Relaxed structures from a DFT study of Al at the coincidence interface of Mo(110) with Ti-terminated TiN(111)

They can include metastable forms and reference structures, such as a clean host or a free molecule. Learned potentials proposed many of the starting structures, and made any amorphous part.

A periodic cell (AlMo83N39Ti52), relaxed in r2SCAN with the first 40 atoms held:
175
Lattice="7.2762 2.5725 0 -1.819 12.8626 0 1.4082 1.3979 23.1221" pbc="T T T"
N 3.259 3.461 18.85
N 6.189 3.461 18.849
N 0.016 13.747 18.849
N 1.681 6.017 18.855
N 4.643 6.024 18.851
N 7.595 6.029 18.851
N 3.031 8.578 18.867
N 5.992 8.583 18.862
N 7.358 11.148 18.868
N 1.496 11.155 18.86
N 4.421 11.15 18.865
N 2.935 13.741 18.851
N 5.852 13.734 18.855
Ti 1.846 2.611 20.042
Ti 4.768 2.605 20.049
Ti 3.209 5.189 20.025
Ti 6.176 5.189 20.032
Ti 1.546 7.737 20.031
Ti 4.521 7.745 20.024
Ti 7.502 7.755 20.022
Ti 2.92 10.304 20.05
Ti 5.861 10.306 20.041
Ti -0.001 10.304 20.053
Ti 1.472 12.885 20.053
Ti 4.369 12.88 20.054
Ti 5.852 15.462 20.052
Mo 3.229 3.897 22.427
Mo 5.931 3.897 22.409
Mo 2.426 6.517 22.389
Mo 5.132 6.501 22.402
Mo 7.82 6.482 22.423
Mo 1.534 9.121 22.399
Mo 4.26 9.118 22.399
Mo 6.982 9.105 22.392
Mo 0.562 11.66 22.371
Mo 3.323 11.675 22.378
Mo 6.073 11.687 22.39
Mo -0.437 14.193 22.389
Mo 2.311 14.204 22.375
Mo 5.072 14.217 22.37
Mo 0.952 1.24 1.493
Mo 0.051 3.821 1.528
Mo 2.772 3.818 1.518
Mo 5.498 3.817 1.508
Mo 1.891 6.393 1.511
Mo 4.608 6.393 1.519
Mo 0.977 8.972 1.473
Mo 3.712 8.969 1.486
Mo 6.443 8.964 1.493
Mo 0.049 11.539 1.472
Mo 2.782 11.545 1.464
Mo 5.518 11.544 1.47
Mo 1.862 14.106 1.488
Mo 4.593 14.108 1.473
Mo 1.872 2.533 3.73
Mo 4.597 2.529 3.716
Mo 0.961 5.105 3.729
Mo 3.693 5.103 3.731
Mo 6.42 5.1 3.724
Mo 0.054 7.68 3.712
Mo 2.781 7.679 3.719
Mo 5.509 7.679 3.731
Mo 1.879 10.248 3.707
Mo -0.853 10.251 3.699
Mo 4.604 10.254 3.702
Mo 0.959 12.822 3.707
Mo 3.692 12.822 3.704
Mo 5.504 15.396 3.715
Mo 1.867 6.39 5.946
Mo 0.957 8.963 5.938
Mo 3.693 8.96 5.945
Mo 6.414 8.966 5.944
Mo 0.051 11.537 5.942
Mo 2.778 11.536 5.937
Mo 5.513 11.529 5.948
Mo 4.604 14.109 5.943
Mo 0.964 1.247 5.959
Mo 0.049 3.818 5.962
Mo 2.782 3.815 5.957
Mo 5.504 3.829 5.975
Mo 4.601 6.39 5.958
Mo 1.878 14.11 5.952
Mo -0.848 10.254 8.148
Mo 1.876 10.253 8.138
Mo 4.589 10.253 8.14
Mo 1.874 2.523 8.191
Mo 4.614 2.53 8.184
Mo 0.924 5.077 8.154
Mo 3.65 5.115 8.219
Mo 6.417 5.094 8.201
Mo 0.06 7.655 8.197
Mo 2.763 7.685 8.156
Mo 5.485 7.677 8.183
Mo 0.974 12.83 8.171
Mo 3.705 12.829 8.161
Mo 5.521 15.399 8.181
Mo 1.011 1.27 10.41
Mo 2.79 3.781 10.393
Mo 5.544 3.836 10.412
Al 1.795 6.322 10.4
Mo 4.561 6.345 10.393
Mo 7.311 6.411 10.405
Mo 3.581 8.894 10.398
Mo 6.297 8.935 10.389
Mo 0.876 8.976 10.405
Mo 5.465 11.536 10.38
Mo 0.115 11.582 10.361
Mo 2.803 11.555 10.356
Mo 1.952 14.138 10.395
Mo 4.681 14.146 10.381
Ti 1.812 2.602 12.723
Ti 4.709 2.593 12.728
Ti 0.336 5.18 12.746
Ti 3.275 5.181 12.71
Ti 6.191 5.174 12.729
Ti 1.703 7.76 12.747
Ti 1.423 12.875 12.734
Ti 4.361 12.869 12.746
Ti 5.787 15.451 12.728
Ti 4.678 7.754 12.751
Ti 0.042 10.297 12.752
Ti 3.03 10.301 12.758
Ti 6.012 10.314 12.765
N 3.259 1.738 13.929
N 1.778 4.325 13.919
N 4.697 4.324 13.918
N 7.618 4.317 13.925
N 0.231 6.906 13.913
N 3.187 6.909 13.907
N 6.127 6.902 13.916
N 1.579 9.458 13.924
N 4.546 9.47 13.919
N 0.011 12.021 13.933
N 2.947 12.021 13.93
N 5.897 12.031 13.932
N 4.36 14.596 13.932
Ti 3.225 3.464 15.123
Ti 6.154 3.456 15.127
Ti 1.708 6.049 15.124
Ti 4.639 6.042 15.122
Ti 7.572 6.04 15.129
Ti 0.143 8.605 15.137
Ti 3.094 8.612 15.135
Ti 6.043 8.616 15.133
Ti 1.516 11.171 15.133
Ti 4.467 11.171 15.139
Ti -0.018 13.745 15.123
Ti 2.912 13.74 15.125
Ti 5.849 13.741 15.129
N 1.795 2.599 16.383
N 4.72 2.598 16.386
N 3.199 5.172 16.378
N 6.137 5.171 16.381
N 1.633 7.739 16.389
N 4.584 7.742 16.386
N 7.535 7.743 16.382
N 0.068 10.311 16.398
N 3.01 10.311 16.397
N 5.957 10.313 16.397
N 1.478 12.885 16.394
N 4.409 12.884 16.398
N 5.828 15.459 16.392
Ti 1.748 4.311 17.646
Ti 4.693 4.315 17.649
Ti 3.122 6.873 17.642
Ti 6.075 6.88 17.644
Ti 1.564 9.437 17.648
Ti 4.503 9.439 17.649
Ti 7.448 9.441 17.644
Ti 7.633 4.314 17.655
Ti 0.048 12.021 17.652
Ti 2.975 12.015 17.651
Ti 5.905 12.014 17.652
Ti 1.471 14.602 17.655
Ti 4.397 14.599 17.654

A periodic cell (AlMo83N39Ti52), relaxed in r2SCAN with the first 40 atoms held:
175
Lattice="7.2762 2.5725 0 -1.819 12.8626 0 1.4082 1.3979 23.1221" pbc="T T T"
N 3.259 3.461 18.85
N 6.189 3.461 18.849
N 0.016 13.747 18.849
N 1.681 6.017 18.855
N 4.643 6.024 18.851
N 7.595 6.029 18.851
N 3.031 8.578 18.867
N 5.992 8.583 18.862
N 7.358 11.148 18.868
N 1.496 11.155 18.86
N 4.421 11.15 18.865
N 2.935 13.741 18.851
N 5.852 13.734 18.855
Ti 1.846 2.611 20.042
Ti 4.768 2.605 20.049
Ti 3.209 5.189 20.025
Ti 6.176 5.189 20.032
Ti 1.546 7.737 20.031
Ti 4.521 7.745 20.024
Ti 7.502 7.755 20.022
Ti 2.92 10.304 20.05
Ti 5.861 10.306 20.041
Ti -0.001 10.304 20.053
Ti 1.472 12.885 20.053
Ti 4.369 12.88 20.054
Ti 5.852 15.462 20.052
Mo 3.229 3.897 22.427
Mo 5.931 3.897 22.409
Mo 2.426 6.517 22.389
Mo 5.132 6.501 22.402
Mo 7.82 6.482 22.423
Mo 1.534 9.121 22.399
Mo 4.26 9.118 22.399
Mo 6.982 9.105 22.392
Mo 0.562 11.66 22.371
Mo 3.323 11.675 22.378
Mo 6.073 11.687 22.39
Mo -0.437 14.193 22.389
Mo 2.311 14.204 22.375
Mo 5.072 14.217 22.37
Mo 0.946 1.242 1.498
Mo 0.047 3.819 1.525
Mo 2.768 3.818 1.52
Mo 5.494 3.814 1.504
Mo 1.884 6.392 1.507
Mo 4.605 6.393 1.525
Mo 0.973 8.971 1.477
Mo 3.707 8.967 1.481
Mo 6.437 8.966 1.496
Mo 0.043 11.54 1.466
Mo 2.778 11.543 1.468
Mo 5.513 11.545 1.468
Mo 1.858 14.103 1.483
Mo 4.588 14.106 1.478
Mo 1.864 2.527 3.723
Mo 4.588 2.532 3.722
Mo 0.953 5.104 3.729
Mo 3.682 5.1 3.725
Mo 6.413 5.104 3.734
Mo 0.046 7.678 3.713
Mo 2.772 7.678 3.725
Mo 5.498 7.678 3.725
Mo -0.86 10.247 3.704
Mo 1.867 10.252 3.699
Mo 4.595 10.252 3.708
Mo 0.952 12.822 3.708
Mo 3.683 12.822 3.701
Mo 5.496 15.394 3.714
Mo 0.95 8.96 5.94
Mo 3.673 8.965 5.939
Mo 6.403 8.961 5.941
Mo 0.038 11.535 5.941
Mo 2.772 11.529 5.948
Mo 5.49 11.535 5.937
Mo 1.863 14.108 5.95
Mo 4.59 14.107 5.947
Mo 0.953 1.246 5.958
Mo 0.038 3.815 5.957
Mo 2.759 3.828 5.977
Mo 5.495 3.818 5.964
Mo 1.859 6.39 5.954
Mo 4.583 6.389 5.958
Mo 5.45 7.648 8.149
Mo 0.017 7.683 8.149
Mo -0.86 10.255 8.145
Mo 1.853 10.252 8.135
Mo 1.865 2.527 8.19
Mo 4.593 2.532 8.191
Mo 0.896 5.114 8.214
Mo 3.664 5.095 8.201
Mo 6.399 5.091 8.192
Mo 2.736 7.677 8.172
Mo 4.599 10.226 8.186
Mo 0.959 12.831 8.17
Mo 3.684 12.828 8.156
Mo 5.505 15.4 8.181
Mo 1.004 1.263 10.406
Mo 2.759 3.823 10.41
Mo 5.51 3.829 10.413
Mo 1.796 6.341 10.391
Mo 7.286 6.343 10.385
Mo 4.539 6.395 10.396
Mo 0.843 8.906 10.403
Mo 3.54 8.939 10.388
Al 6.306 8.899 10.398
Mo 0.093 11.565 10.358
Mo 2.758 11.555 10.36
Mo 5.424 11.562 10.39
Mo 1.93 14.14 10.397
Mo 4.661 14.151 10.377
Ti 1.813 2.595 12.728
Ti 4.707 2.592 12.726
Ti 0.361 5.176 12.714
Ti 3.286 5.177 12.731
Ti 6.19 5.176 12.723
Ti 4.681 7.75 12.746
Ti 1.429 12.872 12.736
Ti 4.367 12.872 12.745
Ti 5.787 15.45 12.73
Ti 1.735 7.753 12.764
Ti 0.06 10.297 12.758
Ti 3.048 10.304 12.757
Ti 6.024 10.325 12.755
N 3.261 1.736 13.931
N 1.781 4.328 13.915
N 4.704 4.321 13.923
N 7.621 4.314 13.927
N 0.249 6.907 13.905
N 3.196 6.903 13.915
N 6.131 6.901 13.916
N 1.592 9.466 13.924
N 4.558 9.473 13.916
N 0.016 12.02 13.931
N 2.955 12.025 13.93
N 5.906 12.025 13.929
N 4.363 14.594 13.933
Ti 3.231 3.461 15.129
Ti 6.153 3.458 15.125
Ti 1.705 6.042 15.122
Ti 4.645 6.043 15.13
Ti 7.579 6.039 15.124
Ti 0.151 8.605 15.138
Ti 3.106 8.614 15.136
Ti 6.05 8.62 15.125
Ti 1.525 11.167 15.134
Ti 4.475 11.175 15.134
Ti -0.015 13.741 15.125
Ti 2.916 13.741 15.127
Ti 5.854 13.741 15.13
N 1.795 2.598 16.384
N 4.723 2.597 16.389
N 3.203 5.171 16.381
N 6.141 5.17 16.381
N 1.639 7.741 16.389
N 4.591 7.742 16.384
N 7.536 7.743 16.379
N 0.073 10.311 16.398
N 3.015 10.313 16.399
N 5.963 10.311 16.392
N 1.481 12.885 16.395
N 4.412 12.883 16.397
N 5.83 15.458 16.391
Ti 1.75 4.312 17.646
Ti 3.124 6.874 17.642
Ti 6.077 6.88 17.642
Ti 4.505 9.438 17.645
Ti 7.45 9.44 17.643
Ti 5.907 12.012 17.65
Ti 4.696 4.313 17.653
Ti 7.634 4.314 17.655
Ti 1.565 9.439 17.651
Ti 0.05 12.02 17.653
Ti 2.977 12.017 17.653
Ti 1.47 14.604 17.655
Ti 4.399 14.597 17.654

A periodic cell (AlMo83N39Ti52), relaxed in r2SCAN with the first 40 atoms held:
175
Lattice="7.2762 2.5725 0 -1.819 12.8626 0 1.4082 1.3979 23.1221" pbc="T T T"
N 3.259 3.461 18.85
N 6.189 3.461 18.849
N 0.016 13.747 18.849
N 1.681 6.017 18.855
N 4.643 6.024 18.851
N 7.595 6.029 18.851
N 3.031 8.578 18.867
N 5.992 8.583 18.862
N 7.358 11.148 18.868
N 1.496 11.155 18.86
N 4.421 11.15 18.865
N 2.935 13.741 18.851
N 5.852 13.734 18.855
Ti 1.846 2.611 20.042
Ti 4.768 2.605 20.049
Ti 3.209 5.189 20.025
Ti 6.176 5.189 20.032
Ti 1.546 7.737 20.031
Ti 4.521 7.745 20.024
Ti 7.502 7.755 20.022
Ti 2.92 10.304 20.05
Ti 5.861 10.306 20.041
Ti -0.001 10.304 20.053
Ti 1.472 12.885 20.053
Ti 4.369 12.88 20.054
Ti 5.852 15.462 20.052
Mo 3.229 3.897 22.427
Mo 5.931 3.897 22.409
Mo 2.426 6.517 22.389
Mo 5.132 6.501 22.402
Mo 7.82 6.482 22.423
Mo 1.534 9.121 22.399
Mo 4.26 9.118 22.399
Mo 6.982 9.105 22.392
Mo 0.562 11.66 22.371
Mo 3.323 11.675 22.378
Mo 6.073 11.687 22.39
Mo -0.437 14.193 22.389
Mo 2.311 14.204 22.375
Mo 5.072 14.217 22.37
Mo 0.959 1.245 1.498
Mo 0.061 3.826 1.523
Mo 2.781 3.822 1.521
Mo 5.505 3.822 1.504
Mo 1.9 6.397 1.507
Mo 4.619 6.399 1.526
Mo 0.983 8.977 1.476
Mo 3.718 8.974 1.481
Mo 6.451 8.972 1.496
Mo 0.058 11.545 1.466
Mo 2.79 11.549 1.468
Mo 5.524 11.552 1.466
Mo 1.87 14.11 1.485
Mo 4.6 14.113 1.477
Mo 1.888 2.541 3.724
Mo 4.614 2.538 3.726
Mo 0.976 5.115 3.729
Mo 3.708 5.113 3.73
Mo 6.439 5.111 3.732
Mo 0.068 7.685 3.706
Mo 2.792 7.691 3.721
Mo 5.521 7.688 3.721
Mo -0.84 10.26 3.708
Mo 1.89 10.26 3.703
Mo 4.619 10.259 3.707
Mo 0.973 12.832 3.711
Mo 3.706 12.833 3.704
Mo 5.522 15.407 3.71
Mo 0.979 8.98 5.939
Mo 3.715 8.976 5.941
Mo 5.531 11.549 5.931
Mo 0.072 11.553 5.942
Mo 2.802 11.553 5.931
Mo 1.895 14.125 5.949
Mo 4.627 14.124 5.947
Mo 0.994 1.248 5.974
Mo 0.069 3.831 5.958
Mo 2.798 3.831 5.965
Mo 5.532 3.83 5.965
Mo 1.891 6.405 5.952
Mo 4.619 6.404 5.958
Mo 6.434 8.985 5.96
Mo 0.061 7.687 8.144
Mo 1.895 10.25 8.128
Mo 3.753 12.873 8.129
Mo 1.895 2.546 8.189
Mo 4.638 2.557 8.189
Mo 0.97 5.113 8.187
Mo 3.705 5.114 8.193
Mo 6.442 5.116 8.196
Mo 2.785 7.687 8.162
Mo 5.518 7.688 8.173
Mo -0.814 10.265 8.163
Mo 4.59 10.286 8.182
Mo 1.037 12.824 8.208
Mo 5.551 15.418 8.191
Mo 1.027 1.263 10.41
Mo 2.781 3.819 10.406
Mo 5.552 3.833 10.413
Mo 1.826 6.37 10.385
Mo 4.563 6.361 10.387
Mo 7.305 6.376 10.4
Mo 3.686 8.943 10.395
Mo 0.983 9.008 10.394
Mo 6.397 8.953 10.389
Mo 0.133 11.59 10.378
Al 2.858 11.619 10.351
Mo 5.586 11.564 10.373
Mo 4.692 14.127 10.39
Mo 1.948 14.182 10.383
Ti 1.806 2.599 12.728
Ti 4.704 2.59 12.724
Ti 0.341 5.176 12.736
Ti 3.272 5.175 12.729
Ti 6.184 5.172 12.728
Ti 4.666 7.744 12.744
Ti 3.008 10.279 12.744
Ti 1.407 12.879 12.706
Ti 5.784 15.457 12.734
Ti 1.695 7.738 12.756
Ti 0.029 10.29 12.765
Ti 5.988 10.304 12.762
Ti 4.366 12.881 12.751
N 3.254 1.734 13.924
N 1.774 4.326 13.918
N 4.697 4.319 13.922
N 7.613 4.314 13.93
N 0.218 6.898 13.918
N 3.175 6.903 13.912
N 6.118 6.903 13.915
N 1.569 9.459 13.926
N 4.525 9.467 13.92
N 0.007 12.021 13.931
N 2.936 12.022 13.896
N 5.888 12.026 13.94
N 4.36 14.593 13.932
Ti 3.222 3.462 15.129
Ti 6.146 3.455 15.129
Ti 1.701 6.042 15.133
Ti 4.636 6.04 15.13
Ti 7.57 6.038 15.129
Ti 0.134 8.602 15.14
Ti 3.082 8.609 15.134
Ti 6.031 8.613 15.136
Ti 1.518 11.174 15.122
Ti 4.454 11.173 15.128
Ti -0.019 13.743 15.123
Ti 2.907 13.732 15.114
Ti 5.846 13.739 15.135
N 1.791 2.597 16.384
N 4.718 2.595 16.387
N 3.197 5.167 16.383
N 6.135 5.169 16.382
N 1.627 7.74 16.391
N 4.579 7.741 16.386
N 7.527 7.741 16.383
N 0.067 10.312 16.397
N 3.004 10.312 16.394
N 5.951 10.313 16.393
N 1.476 12.883 16.393
N 4.403 12.883 16.394
N 5.826 15.457 16.391
Ti 1.748 4.311 17.648
Ti 3.122 6.873 17.642
Ti 6.075 6.878 17.645
Ti 1.561 9.438 17.649
Ti 4.5 9.437 17.645
Ti 7.448 9.439 17.645
Ti 2.973 12.017 17.649
Ti 4.692 4.315 17.653
Ti 7.631 4.314 17.654
Ti 0.047 12.02 17.652
Ti 5.902 12.011 17.651
Ti 1.47 14.602 17.653
Ti 4.396 14.597 17.654

A periodic cell (AlMo83N39Ti52), relaxed in r2SCAN with the first 40 atoms held:
175
Lattice="7.2762 2.5725 0 -1.819 12.8626 0 1.4082 1.3979 23.1221" pbc="T T T"
N 3.259 3.461 18.85
N 6.189 3.461 18.849
N 0.016 13.747 18.849
N 1.681 6.017 18.855
N 4.643 6.024 18.851
N 7.595 6.029 18.851
N 3.031 8.578 18.867
N 5.992 8.583 18.862
N 7.358 11.148 18.868
N 1.496 11.155 18.86
N 4.421 11.15 18.865
N 2.935 13.741 18.851
N 5.852 13.734 18.855
Ti 1.846 2.611 20.042
Ti 4.768 2.605 20.049
Ti 3.209 5.189 20.025
Ti 6.176 5.189 20.032
Ti 1.546 7.737 20.031
Ti 4.521 7.745 20.024
Ti 7.502 7.755 20.022
Ti 2.92 10.304 20.05
Ti 5.861 10.306 20.041
Ti -0.001 10.304 20.053
Ti 1.472 12.885 20.053
Ti 4.369 12.88 20.054
Ti 5.852 15.462 20.052
Mo 3.229 3.897 22.427
Mo 5.931 3.897 22.409
Mo 2.426 6.517 22.389
Mo 5.132 6.501 22.402
Mo 7.82 6.482 22.423
Mo 1.534 9.121 22.399
Mo 4.26 9.118 22.399
Mo 6.982 9.105 22.392
Mo 0.562 11.66 22.371
Mo 3.323 11.675 22.378
Mo 6.073 11.687 22.39
Mo -0.437 14.193 22.389
Mo 2.311 14.204 22.375
Mo 5.072 14.217 22.37
Mo 0.957 1.243 1.497
Mo 0.056 3.822 1.522
Mo 2.777 3.821 1.52
Mo 5.503 3.818 1.505
Mo 1.898 6.392 1.508
Mo 4.617 6.395 1.523
Mo 0.982 8.972 1.475
Mo 3.716 8.97 1.481
Mo 6.448 8.968 1.498
Mo 0.054 11.541 1.467
Mo 2.788 11.544 1.47
Mo 5.523 11.548 1.466
Mo 1.869 14.105 1.482
Mo 4.597 14.111 1.478
Mo 1.881 2.529 3.72
Mo 4.607 2.536 3.724
Mo 0.973 5.107 3.735
Mo 3.702 5.105 3.732
Mo 6.432 5.104 3.73
Mo 0.065 7.684 3.707
Mo 2.791 7.682 3.717
Mo 5.519 7.68 3.724
Mo -0.842 10.252 3.702
Mo 1.888 10.253 3.7
Mo 4.617 10.251 3.71
Mo 0.968 12.825 3.708
Mo 3.701 12.823 3.701
Mo 5.515 15.394 3.71
Mo 1.88 6.396 5.949
Mo 4.61 6.392 5.949
Mo 3.702 8.964 5.94
Mo 6.436 8.963 5.949
Mo 0.069 11.54 5.938
Mo 2.792 11.54 5.938
Mo 5.522 11.538 5.936
Mo 4.621 14.113 5.946
Mo 0.975 1.259 5.97
Mo 0.07 3.82 5.96
Mo 2.794 3.82 5.964
Mo 5.528 3.817 5.956
Mo 0.982 8.957 5.95
Mo 1.891 14.113 5.952
Mo 1.894 10.254 8.142
Mo 4.613 10.255 8.138
Mo 1.896 2.525 8.198
Mo 4.626 2.53 8.187
Mo 0.964 5.106 8.191
Mo 3.68 5.08 8.157
Mo 6.409 5.118 8.221
Mo 0.053 7.683 8.152
Mo 2.803 7.658 8.209
Mo 5.517 7.688 8.158
Mo -0.825 10.258 8.15
Mo 0.993 12.831 8.172
Mo 3.722 12.831 8.162
Mo 5.544 15.398 8.177
Mo 1.052 1.279 10.411
Mo 5.576 3.794 10.399
Mo 2.817 3.859 10.411
Al 4.571 6.325 10.397
Mo 1.784 6.366 10.393
Mo 7.338 6.355 10.397
Mo 0.912 8.949 10.397
Mo 6.325 8.884 10.388
Mo 3.622 8.965 10.405
Mo 5.514 11.541 10.373
Mo 0.142 11.577 10.364
Mo 2.834 11.579 10.355
Mo 1.964 14.146 10.401
Mo 4.708 14.148 10.379
Ti 1.815 2.599 12.728
Ti 4.71 2.6 12.724
Ti 0.339 5.183 12.739
Ti 3.257 5.18 12.749
Ti 6.183 5.183 12.711
Ti 4.654 7.767 12.741
Ti 1.423 12.877 12.732
Ti 4.356 12.871 12.742
Ti 5.79 15.453 12.729
Ti 1.694 7.754 12.769
Ti 0.036 10.296 12.756
Ti 3.009 10.302 12.756
Ti 6.005 10.309 12.754
N 3.257 1.741 13.928
N 1.776 4.329 13.918
N 4.698 4.322 13.923
N 7.614 4.321 13.922
N 0.223 6.903 13.917
N 3.175 6.911 13.91
N 6.12 6.911 13.908
N 1.57 9.466 13.932
N 4.536 9.466 13.919
N 0.008 12.024 13.932
N 2.944 12.025 13.931
N 5.889 12.026 13.93
N 4.36 14.597 13.93
Ti 3.221 3.464 15.129
Ti 6.148 3.461 15.123
Ti 1.704 6.044 15.131
Ti 4.639 6.049 15.123
Ti 7.571 6.041 15.122
Ti 0.136 8.606 15.143
Ti 3.088 8.61 15.136
Ti 6.037 8.618 15.134
Ti 1.512 11.171 15.132
Ti 4.459 11.176 15.137
Ti -0.017 13.743 15.127
Ti 2.91 13.744 15.123
Ti 5.845 13.741 15.128
N 1.791 2.6 16.383
N 4.721 2.599 16.387
N 3.2 5.172 16.381
N 6.135 5.174 16.379
N 1.628 7.742 16.394
N 4.58 7.741 16.385
N 7.529 7.743 16.384
N 0.065 10.313 16.399
N 3.007 10.312 16.398
N 5.954 10.313 16.395
N 1.476 12.886 16.394
N 4.407 12.884 16.396
N 5.826 15.46 16.389
Ti 1.747 4.312 17.648
Ti 4.693 4.314 17.65
Ti 3.121 6.875 17.643
Ti 6.073 6.879 17.644
Ti 4.502 9.438 17.646
Ti 7.447 9.442 17.647
Ti 7.631 4.316 17.652
Ti 1.562 9.44 17.651
Ti 0.046 12.022 17.653
Ti 2.973 12.017 17.652
Ti 5.903 12.012 17.651
Ti 1.469 14.604 17.655
Ti 4.398 14.598 17.654

A periodic cell (AlMo83N39Ti52), relaxed in r2SCAN with the first 40 atoms held:
175
Lattice="7.2762 2.5725 0 -1.819 12.8626 0 1.4082 1.3979 23.1221" pbc="T T T"
N 3.259 3.461 18.85
N 6.189 3.461 18.849
N 0.016 13.747 18.849
N 1.681 6.017 18.855
N 4.643 6.024 18.851
N 7.595 6.029 18.851
N 3.031 8.578 18.867
N 5.992 8.583 18.862
N 7.358 11.148 18.868
N 1.496 11.155 18.86
N 4.421 11.15 18.865
N 2.935 13.741 18.851
N 5.852 13.734 18.855
Ti 1.846 2.611 20.042
Ti 4.768 2.605 20.049
Ti 3.209 5.189 20.025
Ti 6.176 5.189 20.032
Ti 1.546 7.737 20.031
Ti 4.521 7.745 20.024
Ti 7.502 7.755 20.022
Ti 2.92 10.304 20.05
Ti 5.861 10.306 20.041
Ti -0.001 10.304 20.053
Ti 1.472 12.885 20.053
Ti 4.369 12.88 20.054
Ti 5.852 15.462 20.052
Mo 3.229 3.897 22.427
Mo 5.931 3.897 22.409
Mo 2.426 6.517 22.389
Mo 5.132 6.501 22.402
Mo 7.82 6.482 22.423
Mo 1.534 9.121 22.399
Mo 4.26 9.118 22.399
Mo 6.982 9.105 22.392
Mo 0.562 11.66 22.371
Mo 3.323 11.675 22.378
Mo 6.073 11.687 22.39
Mo -0.437 14.193 22.389
Mo 2.311 14.204 22.375
Mo 5.072 14.217 22.37
Mo 0.952 1.243 1.494
Mo 0.052 3.822 1.528
Mo 2.772 3.82 1.519
Mo 5.499 3.817 1.508
Mo 1.891 6.396 1.514
Mo 4.611 6.392 1.52
Mo 0.977 8.973 1.476
Mo 3.713 8.969 1.482
Mo 6.442 8.963 1.489
Mo 0.046 11.542 1.469
Mo 2.783 11.545 1.469
Mo 5.517 11.546 1.476
Mo 1.863 14.102 1.49
Mo 4.593 14.113 1.47
Mo 1.872 2.531 3.729
Mo 4.598 2.532 3.723
Mo 0.962 5.109 3.73
Mo 3.694 5.106 3.732
Mo 6.423 5.104 3.728
Mo 0.054 7.683 3.715
Mo 2.783 7.68 3.715
Mo 5.504 7.689 3.733
Mo -0.857 10.253 3.7
Mo 1.876 10.253 3.695
Mo 4.609 10.253 3.704
Mo 0.955 12.827 3.705
Mo 3.691 12.824 3.707
Mo 5.51 15.39 3.725
Mo 0.95 8.955 5.908
Mo 6.419 8.963 5.941
Mo 5.507 11.541 5.93
Mo 2.789 11.556 5.905
Mo 4.605 14.116 5.941
Mo 0.96 1.25 5.954
Mo 0.048 3.82 5.966
Mo 2.778 3.822 5.97
Mo 5.509 3.822 5.968
Mo 1.867 6.39 5.95
Mo 4.603 6.392 5.953
Mo 3.667 8.982 5.974
Mo 0.075 11.525 5.974
Mo 1.88 14.114 5.952
Mo 0.051 7.708 8.148
Mo 4.627 10.247 8.13
Mo -0.88 10.259 8.143
Mo 1.875 2.533 8.196
Mo 4.618 2.533 8.193
Mo 0.936 5.106 8.19
Mo 3.68 5.099 8.192
Mo 6.417 5.102 8.198
Mo 2.771 7.648 8.159
Mo 5.493 7.684 8.179
Al 1.873 10.254 8.161
Mo 3.684 12.797 8.161
Mo 0.964 12.865 8.164
Mo 5.514 15.393 8.186
Mo 3.587 8.967 10.347
Mo 0.153 11.553 10.328
Mo 1.019 1.266 10.413
Mo 2.762 3.811 10.407
Mo 5.531 3.826 10.411
Mo 1.791 6.348 10.384
Mo 4.528 6.36 10.393
Mo 7.275 6.369 10.399
Mo 0.868 8.943 10.406
Mo 6.342 8.93 10.396
Mo 5.486 11.549 10.389
Mo 2.844 11.59 10.373
Mo 1.956 14.143 10.402
Mo 4.694 14.155 10.392
Ti 1.809 2.596 12.727
Ti 4.707 2.593 12.73
Ti 0.352 5.177 12.732
Ti 3.276 5.179 12.727
Ti 6.187 5.174 12.729
Ti 4.681 7.75 12.733
Ti 0.041 10.29 12.745
Ti 3.026 10.305 12.745
Ti 1.424 12.875 12.732
Ti 4.361 12.868 12.749
Ti 5.79 15.447 12.723
Ti 1.717 7.746 12.752
Ti 6.02 10.307 12.761
N 3.259 1.735 13.93
N 1.779 4.326 13.918
N 4.699 4.321 13.922
N 7.616 4.314 13.926
N 0.235 6.901 13.913
N 3.187 6.905 13.909
N 6.123 6.905 13.91
N 1.578 9.464 13.921
N 4.543 9.471 13.912
N 0.012 12.018 13.926
N 2.947 12.022 13.931
N 5.898 12.028 13.93
N 4.36 14.595 13.933
Ti 3.226 3.461 15.126
Ti 6.152 3.457 15.126
Ti 1.706 6.043 15.132
Ti 4.641 6.043 15.129
Ti 7.573 6.04 15.129
Ti 0.143 8.605 15.139
Ti 3.094 8.612 15.132
Ti 6.037 8.614 15.132
Ti 1.516 11.168 15.13
Ti 4.465 11.171 15.134
Ti -0.019 13.742 15.123
Ti 2.912 13.74 15.128
Ti 5.849 13.741 15.127
N 1.793 2.597 16.384
N 4.721 2.597 16.388
N 3.2 5.17 16.382
N 6.138 5.17 16.382
N 1.634 7.741 16.389
N 4.584 7.741 16.384
N 7.532 7.742 16.382
N 0.068 10.311 16.397
N 3.01 10.312 16.395
N 5.958 10.312 16.393
N 1.478 12.884 16.394
N 4.409 12.883 16.397
N 5.828 15.457 16.39
Ti 1.749 4.311 17.647
Ti 3.123 6.874 17.641
Ti 6.076 6.88 17.642
Ti 1.564 9.437 17.648
Ti 4.504 9.437 17.644
Ti 7.449 9.44 17.642
Ti 5.905 12.012 17.649
Ti 4.694 4.314 17.65
Ti 7.633 4.314 17.653
Ti 0.048 12.02 17.652
Ti 2.975 12.016 17.651
Ti 1.47 14.602 17.655
Ti 4.398 14.598 17.654
